Relaxed structures from a DFT study of one added water molecule (whole or as two hydroxyls) in amorphous InGaZnO4 of low density (5.24 g/cm³)

They can include metastable forms and reference structures, such as a clean host or a free molecule. Learned potentials proposed many of the starting structures, and made any amorphous part.

A periodic cell (Ga24H2In24O97Zn24), relaxed in r2SCAN:
171
Lattice="13.4899 0 0 0 13.4899 0 0 0 13.4899" pbc="T T T"
O 11.678 8.295 0.031
In 4.913 2.926 0.082
Ga 0.134 4.143 0.054
O 10.019 11.279 0.351
O 5.641 0.868 0.49
O 9.467 2.581 0.592
O 7.509 9.675 0.633
Zn 8.199 12.111 0.603
In 7.557 1.853 0.811
O 3.023 2.187 0.814
Ga 7.67 7.668 0.876
O 7.93 5.769 1.02
O 0.547 9.115 1.391
In 3.867 0.242 1.536
O 2.593 6.601 1.487
O 10.78 4.776 1.57
Zn 0.746 6.129 1.637
O 8.872 0.259 1.729
Ga 12.379 8.408 1.743
O 6.607 11.908 1.719
Zn 11.112 0.401 1.811
O 6.23 3.193 1.757
O 0.65 4.087 1.803
O 3.218 10.436 1.83
Zn 2.354 8.659 2.021
Ga 10.082 3.195 2.237
Ga 10.36 10.913 2.196
Ga 7.208 10.19 2.373
H 6.366 12.523 2.426
H 8.619 0.036 2.636
O 12.769 6.848 2.645
O 11.404 2.05 2.726
In 1.847 2.692 2.714
In 7.092 4.82 2.732
O 5.496 6.234 2.727
O 7.569 8.103 2.732
O 11.066 9.289 2.66
O 11.37 12.281 2.858
O 2.456 0.707 2.986
Ga 11.354 5.735 3.02
O 8.817 10.622 3.129
O 8.642 3.366 3.292
In 3.529 5.829 3.271
O 5.678 9.822 3.303
O 4.565 12.703 3.341
Ga 5.653 7.946 3.437
Ga 4.146 10.865 3.352
O 3.585 7.981 3.491
O 3.35 3.783 3.597
Zn 9.402 8.562 3.599
O 10.289 6.796 4.138
O 0.531 2.199 4.276
Ga 12.253 2.691 4.263
O 11.913 4.506 4.311
Ga 3.536 0.366 4.439
Zn 11.976 11.791 4.562
O 7.363 5.281 4.762
O 3.302 10.466 4.908
Zn 8.634 3.687 5.154
O 4.399 1.73 5.284
O 5.646 7.93 5.326
Zn 3.433 8.581 5.335
O 3.761 5.574 5.404
Ga 3.868 3.543 5.477
Zn 8.801 6.467 5.497
O 8.712 8.773 5.519
O 0.097 12.214 5.533
O 11.789 1.458 5.558
In 0.395 0.757 5.799
O 11.412 10.604 5.947
Zn 2.069 11.511 5.912
In 11.673 5.971 5.996
O 2.665 13.36 5.99
In 5.725 5.87 6.122
O 9.868 4.92 6.185
Ga 7.057 8.581 6.357
O 5.497 3.848 6.498
Ga 10.22 9.348 6.536
O 2.403 3.62 6.631
O 8.741 2.553 6.694
Zn 2.035 5.652 6.655
O 2.514 7.686 6.689
O 0.034 5.795 6.774
Zn 10.416 1.422 6.863
Zn 4.253 0.816 7.048
O 7.447 6.828 7.009
O 10.976 7.742 6.995
Zn 13.047 10.958 7.104
O 1.418 10.471 7.362
O 6.128 0.702 7.612
In 6.812 2.721 7.631
O 0.558 1.453 7.678
O 6.43 9.584 7.71
Ga 9.767 4.112 7.858
Ga 1.75 8.784 7.916
Ga 1.967 2.595 8.075
O 9.573 10.107 8.099
O 10.215 0.055 8.161
O 10.979 2.756 8.446
Zn 10.535 11.756 8.364
O 5.158 6.638 8.525
O 3.443 1.615 8.614
O 8.048 4.309 8.619
Zn 13.404 6.376 8.579
O 10.798 5.497 8.656
O 2.1 5.708 8.713
O 0.205 8.29 8.754
Zn 10.485 7.42 8.857
Zn 5.052 8.839 8.857
O 12.295 11.166 8.853
Zn 12.88 2.223 9.017
In 7.172 6.245 9.063
Ga 6.84 0.067 9.169
Ga 3.518 6.637 9.329
O 3.142 8.559 9.321
In 7.925 9.697 9.293
O 7.6 11.937 9.523
O 1.077 3.131 9.592
O 5.848 3.087 9.559
O 8.672 7.611 9.555
O 8.077 1.347 9.759
In 10.184 1.222 9.919
Ga 4.577 1.872 10.03
In 12.691 9.632 10.093
Zn 11.232 4.561 10.248
O 6.287 8.784 10.316
O 5.398 0.219 10.376
O 13.03 5.606 10.365
O 12.18 1.268 10.569
In 7.709 3.281 10.617
In 1.489 4.867 10.61
O 11.134 8.281 10.63
O 9.86 3.201 11.035
O 7.525 5.465 11.039
O 2.995 6.386 11.146
Ga 8.463 12.11 11.129
Zn 2.224 8.364 11.158
O 10.137 12.835 11.151
Zn 9.079 6.742 11.295
O 8.594 10.264 11.36
O 0.368 8.556 11.521
O 3.899 2.181 11.715
O 10.646 5.723 11.846
In 12.399 6.994 11.937
O 12.031 10.682 12.057
Ga 12.598 1.412 12.306
In 6.632 9.307 12.254
O 5.288 10.915 12.338
In 5.479 12.988 12.317
O 1.562 3.832 12.416
In 10.21 9.339 12.443
O 1.57 10.962 12.395
O 0.93 0.983 12.481
Zn 1.529 12.749 12.514
O 7.592 12.969 12.49
Ga 2.298 2.191 12.563
O 6.929 3.128 12.596
Ga 11.155 12.206 12.55
O 8.715 7.881 12.79
O 3.178 8.625 12.821
In 6.681 5.34 12.91
O 12.255 3.089 12.966
In 10.339 4.057 12.978
Zn 0.181 9.78 13.076
O 4.685 4.916 13.162
In 3.841 6.75 13.218
O 3.449 12.83 13.215
O 13.485 5.933 13.324
O 5.999 7.449 13.285
In 3.469 10.617 13.275
O 11.838 0.149 13.46

A periodic cell (Ga24H2In24O97Zn24), relaxed in HSE06:
171
Lattice="13.4899 0 0 0 13.4899 0 0 0 13.4899" pbc="T T T"
Ga 0.128 4.126 0.038
O 11.678 8.297 0.025
In 4.907 2.94 0.058
O 10.009 11.307 0.381
O 5.641 0.883 0.475
O 9.439 2.61 0.573
O 7.495 9.646 0.641
Zn 8.219 12.2 0.631
In 7.537 1.895 0.816
O 3.029 2.202 0.796
Ga 7.659 7.665 0.863
O 7.898 5.767 0.996
O 0.537 9.118 1.392
In 3.88 0.269 1.525
O 2.598 6.594 1.49
O 10.769 4.767 1.577
Zn 0.75 6.108 1.612
O 8.855 0.327 1.75
O 6.205 3.207 1.747
Ga 12.378 8.399 1.738
Zn 11.166 0.382 1.83
O 0.662 4.065 1.777
O 3.21 10.439 1.839
O 6.654 11.916 1.753
Zn 2.346 8.664 2.026
Ga 10.073 3.182 2.219
Ga 10.36 10.902 2.207
Ga 7.221 10.187 2.37
H 6.371 12.507 2.458
O 12.774 6.835 2.623
H 8.6 0.118 2.654
O 11.393 2.047 2.727
In 1.849 2.697 2.717
In 7.098 4.818 2.703
O 7.571 8.087 2.724
O 11.071 9.28 2.653
O 5.503 6.224 2.756
O 11.372 12.262 2.877
O 2.493 0.737 2.976
Ga 11.37 5.721 3.016
O 8.825 10.589 3.141
O 8.628 3.347 3.266
In 3.538 5.834 3.267
O 5.678 9.819 3.275
Ga 4.152 10.869 3.347
O 4.57 12.708 3.318
Ga 5.662 7.95 3.428
O 3.591 7.973 3.486
O 3.318 3.804 3.609
Zn 9.403 8.546 3.598
O 10.326 6.786 4.146
O 0.521 2.167 4.253
Ga 12.252 2.683 4.258
O 11.93 4.498 4.308
Ga 3.56 0.375 4.429
Zn 11.991 11.76 4.577
O 7.406 5.282 4.718
O 3.315 10.464 4.9
Zn 8.644 3.674 5.131
O 4.4 1.742 5.286
O 5.668 7.925 5.309
Zn 3.434 8.577 5.325
O 3.789 5.58 5.392
Ga 3.869 3.551 5.479
Zn 8.827 6.463 5.505
O 8.721 8.734 5.536
O 0.105 12.217 5.542
O 11.787 1.46 5.558
In 0.377 0.752 5.789
Zn 2.095 11.511 5.923
In 5.772 5.844 6.011
In 11.676 5.967 5.984
O 11.424 10.581 5.968
O 2.699 13.35 5.973
O 9.884 4.903 6.179
Ga 7.06 8.558 6.367
O 5.522 3.853 6.474
Ga 10.224 9.332 6.547
O 2.419 3.642 6.639
O 8.724 2.545 6.676
Zn 2.041 5.67 6.672
O 2.507 7.701 6.69
O 0.022 5.807 6.771
Zn 10.4 1.411 6.861
Zn 4.255 0.794 7.047
O 7.415 6.788 6.998
O 10.964 7.72 6.999
Zn 13.07 10.949 7.124
O 1.443 10.478 7.373
O 6.134 0.702 7.626
In 6.805 2.715 7.619
O 0.577 1.45 7.653
O 6.442 9.562 7.712
Ga 9.761 4.096 7.851
Ga 1.765 8.793 7.933
Ga 1.973 2.598 8.064
O 9.565 10.098 8.098
O 10.224 0.048 8.169
O 10.97 2.745 8.437
Zn 10.541 11.744 8.357
O 3.446 1.62 8.607
O 8.042 4.281 8.611
Zn 13.413 6.404 8.573
O 10.748 5.486 8.668
O 2.106 5.729 8.732
O 5.17 6.681 8.661
O 0.203 8.315 8.746
Zn 10.443 7.406 8.857
Zn 5.066 8.825 8.889
O 12.297 11.152 8.866
Zn 12.886 2.195 8.999
In 7.174 6.201 9.044
Ga 6.844 0.071 9.183
O 3.128 8.565 9.345
In 7.921 9.715 9.298
Ga 3.509 6.651 9.385
O 5.861 3.059 9.55
O 7.616 11.948 9.532
O 1.063 3.151 9.556
O 8.626 7.606 9.55
O 8.085 1.335 9.786
In 10.185 1.221 9.916
Ga 4.577 1.864 10.023
In 12.67 9.617 10.094
Zn 11.214 4.573 10.251
O 6.283 8.921 10.347
O 5.394 0.213 10.384
O 13.02 5.622 10.357
O 12.173 1.275 10.567
In 7.71 3.267 10.618
In 1.462 4.869 10.596
O 11.123 8.272 10.629
O 9.853 3.2 11.034
O 7.524 5.448 11.028
Ga 8.472 12.112 11.139
O 2.951 6.385 11.178
Zn 2.209 8.384 11.184
O 10.13 12.861 11.186
Zn 9.06 6.743 11.297
O 8.62 10.274 11.369
O 0.344 8.559 11.519
O 3.892 2.196 11.699
O 10.639 5.719 11.854
In 12.387 6.992 11.939
O 12.002 10.678 12.066
Ga 12.604 1.4 12.299
In 6.62 9.343 12.279
In 5.476 12.988 12.32
O 1.535 3.817 12.382
In 10.21 9.331 12.438
O 5.271 10.932 12.401
O 1.573 10.961 12.403
O 0.937 0.984 12.454
Zn 1.556 12.754 12.497
O 7.576 12.952 12.488
Ga 2.298 2.195 12.554
O 6.911 3.14 12.589
Ga 11.143 12.204 12.568
O 8.731 7.879 12.8
O 3.181 8.629 12.839
In 6.666 5.352 12.882
O 12.248 3.069 12.97
In 10.348 4.05 12.968
Zn 0.167 9.787 13.073
O 4.683 4.929 13.155
In 3.832 6.753 13.217
O 3.45 12.84 13.228
O 13.464 5.912 13.311
O 5.994 7.449 13.26
In 3.451 10.621 13.296
O 11.865 0.135 13.464

A periodic cell (Ga24H2In24O97Zn24), relaxed in r2SCAN:
171
Lattice="13.4899 0 0 0 13.4899 0 0 0 13.4899" pbc="T T T"
In 4.916 2.866 0.117
Ga 0.13 4.172 0.064
O 11.64 8.305 0.085
O 10.155 11.255 0.346
O 5.6 0.782 0.526
Zn 8.281 12.143 0.504
O 9.43 2.672 0.627
O 7.271 10.52 0.708
In 7.591 1.718 0.791
O 2.999 2.192 0.822
Ga 7.613 7.48 0.945
O 7.944 5.658 1.019
O 0.634 9.125 1.3
In 3.781 0.224 1.516
O 2.637 6.602 1.495
O 8.762 0.161 1.622
O 10.79 4.845 1.597
Zn 0.794 6.134 1.641
O 6.268 3.129 1.74
Ga 12.487 8.441 1.736
Zn 10.768 0.45 1.832
O 0.646 4.107 1.813
O 3.238 10.511 1.789
Zn 2.44 8.682 1.908
Ga 10.525 10.944 2.187
Ga 10.064 3.27 2.259
Ga 7.321 10.324 2.525
O 7.527 8.247 2.601
O 11.353 2.085 2.729
In 1.844 2.722 2.735
O 5.564 6.261 2.741
O 12.842 6.878 2.657
In 7.062 4.738 2.775
O 11.363 9.416 2.762
H 7.772 12.928 2.77
O 11.366 12.389 2.887
O 2.435 0.729 3.009
Ga 11.418 5.78 3.036
O 9.037 10.424 3.122
O 7.129 12.268 3.16
H 6.218 12.641 3.237
O 8.65 3.409 3.349
In 3.583 5.868 3.265
O 5.7 9.919 3.282
O 4.545 12.723 3.323
Ga 5.674 8.026 3.404
Ga 4.118 10.876 3.35
O 3.655 8.041 3.45
O 3.363 3.822 3.598
Zn 9.628 8.621 3.635
O 10.332 6.861 4.132
Ga 12.229 2.71 4.246
O 0.519 2.246 4.289
O 11.914 4.544 4.339
Ga 3.534 0.405 4.446
Zn 11.946 11.844 4.584
O 7.4 5.353 4.766
O 3.269 10.477 4.895
Zn 8.674 3.76 5.191
O 4.389 1.777 5.286
O 5.69 7.992 5.304
Zn 3.446 8.592 5.322
O 3.793 5.637 5.391
Ga 3.877 3.595 5.481
Zn 8.817 6.56 5.522
O 11.78 1.497 5.567
O 8.719 8.762 5.559
O 0.09 12.251 5.554
In 0.368 0.797 5.807
Zn 2.064 11.542 5.921
In 11.691 6.008 6.036
O 11.387 10.659 5.989
O 2.694 13.377 6.003
In 5.764 5.917 6.085
O 9.868 5.007 6.221
Ga 7.055 8.618 6.414
O 5.516 3.899 6.485
O 2.424 3.707 6.645
Ga 10.217 9.383 6.583
O 8.758 2.63 6.735
Zn 2.051 5.716 6.692
O 2.545 7.727 6.713
O 0.047 5.84 6.815
Zn 10.412 1.46 6.872
O 10.977 7.777 7.043
Zn 4.255 0.85 7.054
O 7.428 6.858 7.06
Zn 13.052 10.993 7.116
O 1.426 10.5 7.375
O 6.138 0.76 7.601
In 6.815 2.778 7.644
O 0.565 1.524 7.673
O 6.43 9.591 7.79
Ga 9.773 4.157 7.884
Ga 1.774 8.822 7.947
Ga 1.971 2.664 8.074
O 10.222 0.086 8.164
O 9.569 10.125 8.151
O 10.985 2.796 8.45
Zn 10.537 11.784 8.367
O 3.449 1.687 8.606
Zn 13.391 6.421 8.621
O 5.172 6.705 8.647
O 8.057 4.356 8.663
O 10.794 5.547 8.693
O 2.094 5.769 8.762
O 0.213 8.329 8.762
Zn 10.459 7.464 8.912
O 12.299 11.202 8.863
Zn 12.886 2.286 9.028
Zn 5.081 8.868 9.008
In 7.181 6.273 9.116
Ga 6.851 0.11 9.151
Ga 3.518 6.678 9.393
O 3.137 8.599 9.385
In 7.922 9.746 9.365
O 7.621 11.985 9.517
O 5.853 3.143 9.572
O 1.081 3.192 9.595
O 8.096 1.385 9.745
O 8.66 7.653 9.651
In 10.206 1.26 9.917
Ga 4.576 1.926 10.029
In 12.709 9.669 10.1
O 5.388 0.265 10.33
Zn 11.186 4.638 10.306
O 12.998 5.646 10.408
O 6.322 8.877 10.463
O 12.188 1.328 10.58
In 7.726 3.298 10.626
In 1.465 4.914 10.647
O 11.123 8.352 10.68
O 9.864 3.259 11.058
O 7.537 5.511 11.117
Ga 8.481 12.198 11.119
O 2.999 6.412 11.206
Zn 2.223 8.398 11.219
O 10.17 12.876 11.155
Zn 8.991 6.89 11.447
O 8.629 10.355 11.418
O 0.357 8.563 11.533
O 3.898 2.181 11.729
O 10.566 5.832 11.913
In 12.377 7.036 11.982
O 12.113 10.748 12.044
O 5.24 10.965 12.24
Ga 12.567 1.46 12.333
O 1.603 10.981 12.251
In 5.45 13.031 12.265
O 1.563 3.853 12.432
In 6.707 9.451 12.412
Zn 1.509 12.772 12.405
O 7.567 13.081 12.434
O 0.907 1.008 12.463
In 10.27 9.438 12.475
Ga 2.285 2.204 12.563
O 6.9 3.055 12.58
Ga 11.216 12.268 12.553
O 12.239 3.162 12.948
In 6.663 5.215 12.937
O 3.148 8.638 12.921
In 10.321 4.122 13.012
O 8.596 8.128 12.971
Zn 0.228 9.849 13.04
O 4.678 4.895 13.242
In 3.88 6.762 13.23
In 3.461 10.663 13.219
O 3.394 12.866 13.168
O 0.015 5.966 13.333
O 6.005 7.519 13.379
O 11.792 0.227 13.485

A periodic cell (Ga24H2In24O97Zn24), relaxed in HSE06:
171
Lattice="13.4899 0 0 0 13.4899 0 0 0 13.4899" pbc="T T T"
In 4.918 2.881 0.093
Ga 0.122 4.158 0.051
O 11.631 8.306 0.085
O 10.159 11.257 0.357
O 5.602 0.801 0.504
Zn 8.283 12.156 0.507
O 9.405 2.695 0.619
O 7.295 10.519 0.717
In 7.579 1.737 0.807
O 3.012 2.209 0.807
Ga 7.595 7.486 0.925
O 7.912 5.667 1
O 0.624 9.13 1.298
In 3.802 0.254 1.509
O 2.641 6.595 1.497
O 8.747 0.183 1.623
O 10.772 4.845 1.607
Zn 0.797 6.115 1.62
O 6.253 3.134 1.73
Ga 12.488 8.435 1.73
Zn 10.768 0.438 1.848
O 0.658 4.087 1.789
O 3.232 10.51 1.797
Zn 2.433 8.686 1.909
Ga 10.05 3.269 2.25
Ga 10.522 10.935 2.19
Ga 7.327 10.306 2.528
O 12.846 6.87 2.638
O 7.498 8.246 2.577
O 11.33 2.085 2.733
In 1.842 2.725 2.74
In 7.068 4.736 2.745
O 5.566 6.246 2.772
O 11.375 9.417 2.76
H 7.773 12.928 2.775
O 11.357 12.373 2.901
O 2.474 0.758 3
Ga 11.433 5.77 3.034
O 9.041 10.399 3.125
O 7.144 12.266 3.172
H 6.233 12.629 3.245
O 8.632 3.393 3.331
In 3.587 5.867 3.259
O 5.697 9.925 3.269
Ga 4.123 10.887 3.345
O 4.557 12.733 3.303
O 3.659 8.03 3.443
Ga 5.669 8.031 3.392
O 3.328 3.839 3.61
Zn 9.673 8.623 3.663
O 10.373 6.857 4.148
Ga 12.221 2.706 4.238
O 0.502 2.212 4.266
O 11.926 4.539 4.336
Ga 3.562 0.415 4.439
Zn 11.963 11.811 4.588
O 7.443 5.358 4.721
O 3.27 10.474 4.879
Zn 8.677 3.751 5.175
O 4.389 1.791 5.291
O 5.711 7.99 5.285
Zn 3.435 8.591 5.309
O 3.814 5.642 5.376
Ga 3.876 3.603 5.483
Zn 8.839 6.556 5.534
O 11.768 1.51 5.569
O 8.73 8.736 5.583
O 0.095 12.26 5.561
In 0.328 0.797 5.799
Zn 2.09 11.544 5.934
In 5.802 5.898 5.974
In 11.692 6.005 6.029
O 11.406 10.626 5.995
O 2.751 13.356 5.992
O 9.882 4.993 6.219
Ga 7.054 8.598 6.42
O 5.538 3.91 6.458
Ga 10.226 9.371 6.604
O 8.737 2.628 6.723
O 2.438 3.727 6.655
Zn 2.051 5.731 6.708
O 2.536 7.741 6.713
O 0.033 5.852 6.815
Zn 10.387 1.455 6.872
O 7.388 6.824 7.049
Zn 4.261 0.824 7.054
O 10.97 7.759 7.052
Zn 13.072 10.981 7.128
O 1.447 10.506 7.383
O 6.146 0.765 7.616
O 0.581 1.518 7.648
In 6.802 2.779 7.63
O 6.441 9.573 7.79
Ga 9.764 4.144 7.881
Ga 1.788 8.831 7.962
Ga 1.976 2.663 8.062
O 10.231 0.085 8.173
O 9.567 10.126 8.155
O 10.974 2.789 8.444
Zn 10.548 11.782 8.375
O 3.452 1.69 8.6
Zn 13.402 6.448 8.618
O 8.048 4.334 8.659
O 10.75 5.535 8.705
O 2.1 5.789 8.78
O 5.184 6.744 8.792
O 0.215 8.354 8.762
Zn 10.425 7.448 8.915
O 12.304 11.184 8.871
Zn 12.892 2.261 9.011
Zn 5.096 8.862 9.041
In 7.182 6.241 9.1
Ga 6.855 0.117 9.165
Ga 3.508 6.693 9.446
O 3.126 8.607 9.405
In 7.922 9.763 9.364
O 7.633 11.996 9.517
O 5.865 3.115 9.564
O 1.069 3.212 9.557
O 8.621 7.651 9.641
O 8.105 1.371 9.78
In 10.209 1.263 9.915
Ga 4.575 1.918 10.024
In 12.687 9.655 10.105
O 5.384 0.259 10.34
Zn 11.171 4.651 10.312
O 12.99 5.663 10.404
O 6.328 8.994 10.486
O 12.184 1.337 10.579
In 7.726 3.284 10.627
In 1.44 4.913 10.633
O 11.11 8.343 10.686
O 9.858 3.259 11.06
O 7.54 5.499 11.106
Ga 8.49 12.202 11.118
O 2.957 6.412 11.237
Zn 2.206 8.415 11.243
O 10.169 12.893 11.172
Zn 8.981 6.89 11.442
O 8.657 10.366 11.418
O 0.334 8.565 11.534
O 3.891 2.2 11.714
O 10.56 5.826 11.927
In 12.365 7.035 11.989
O 12.096 10.745 12.045
Ga 12.574 1.448 12.329
O 1.615 10.981 12.263
O 5.235 10.978 12.309
In 5.452 13.026 12.268
O 0.916 1.01 12.445
O 1.535 3.841 12.401
In 6.715 9.482 12.429
Zn 1.542 12.779 12.397
O 7.557 13.056 12.429
In 10.268 9.438 12.479
Ga 2.287 2.212 12.56
O 6.895 3.07 12.577
Ga 11.21 12.264 12.558
In 6.658 5.223 12.91
O 3.149 8.64 12.936
O 12.232 3.142 12.956
In 10.328 4.109 13.004
O 8.592 8.133 12.964
Zn 0.221 9.86 13.036
O 4.686 4.911 13.232
In 3.873 6.766 13.23
In 3.452 10.664 13.242
O 3.402 12.872 13.187
O 13.476 5.947 13.329
O 5.998 7.529 13.36
O 11.809 0.215 13.482
